Relaxed crystal structures

BN (P63/mmc), relaxed in r2SCAN:
{"group": "P6_3/mmc", "cell": {"a": 2.501, "c": 6.887}, "sites": [["B", "2c", "1/3", "2/3", 0.25], ["N", "2d", "1/3", "2/3", 0.75]]}

BeB2N2 (P63/mmc), relaxed in r2SCAN:
{"group": "P6_3/mmc", "cell": {"a": 2.529, "c": 10.989}, "sites": [["Be", "2a", 0, 0, 0], ["N", "4f", "1/3", "2/3", 0.1121], ["B", "4f", "2/3", "1/3", 0.1708]]}

BeB2N2 (P63/mmc), relaxed in r2SCAN:
{"group": "P6_3/mmc", "cell": {"a": 2.605, "c": 12.005}, "sites": [["Be", "2a", 0, 0, 0], ["N", "4e", 0, 0, 0.1314], ["B", "4f", "2/3", "1/3", 0.1756]]}

Be3B2N4 (P63/mmc), relaxed in r2SCAN:
{"group": "P6_3/mmc", "cell": {"a": 2.688, "c": 18.39}, "sites": [["N", "2a", 0, 0, 0], ["Be", "4f", "1/3", "2/3", 0.0413], ["N", "4f", "1/3", "2/3", 0.1359], ["B", "4f", "2/3", "1/3", 0.1599], ["N", "2d", "2/3", "1/3", 0.25], ["Be", "2c", "1/3", "2/3", 0.25]]}

VB4N4 (P63/mmc), relaxed in r2SCAN:
{"group": "P6_3/mmc", "cell": {"a": 2.577, "c": 20.748}, "sites": [["B", "4e", 0, 0, 0.0422], ["N", "4f", "1/3", "2/3", 0.0686], ["B", "4f", "1/3", "2/3", 0.1417], ["N", "4f", "2/3", "1/3", 0.1692], ["V", "2b", 0, 0, 0.25]]}

VB2N2 (P63/mmc), relaxed in r2SCAN:
{"group": "P6_3/mmc", "cell": {"a": 2.587, "c": 12.426}, "sites": [["B", "4e", 0, 0, 0.0713], ["N", "4f", "1/3", "2/3", 0.1165], ["V", "2d", "2/3", "1/3", 0.25]]}

Be3N2 (P63/mmc), relaxed in PBE:
{"group": "P6_3/mmc", "cell": {"a": 2.851, "c": 9.77}, "sites": [["Be", "2b", 0, 0, 0.25], ["Be", "4f", "1/3", "2/3", 0.0783], ["N", "2a", 0, 0, 0], ["N", "2c", "1/3", "2/3", 0.25]]}
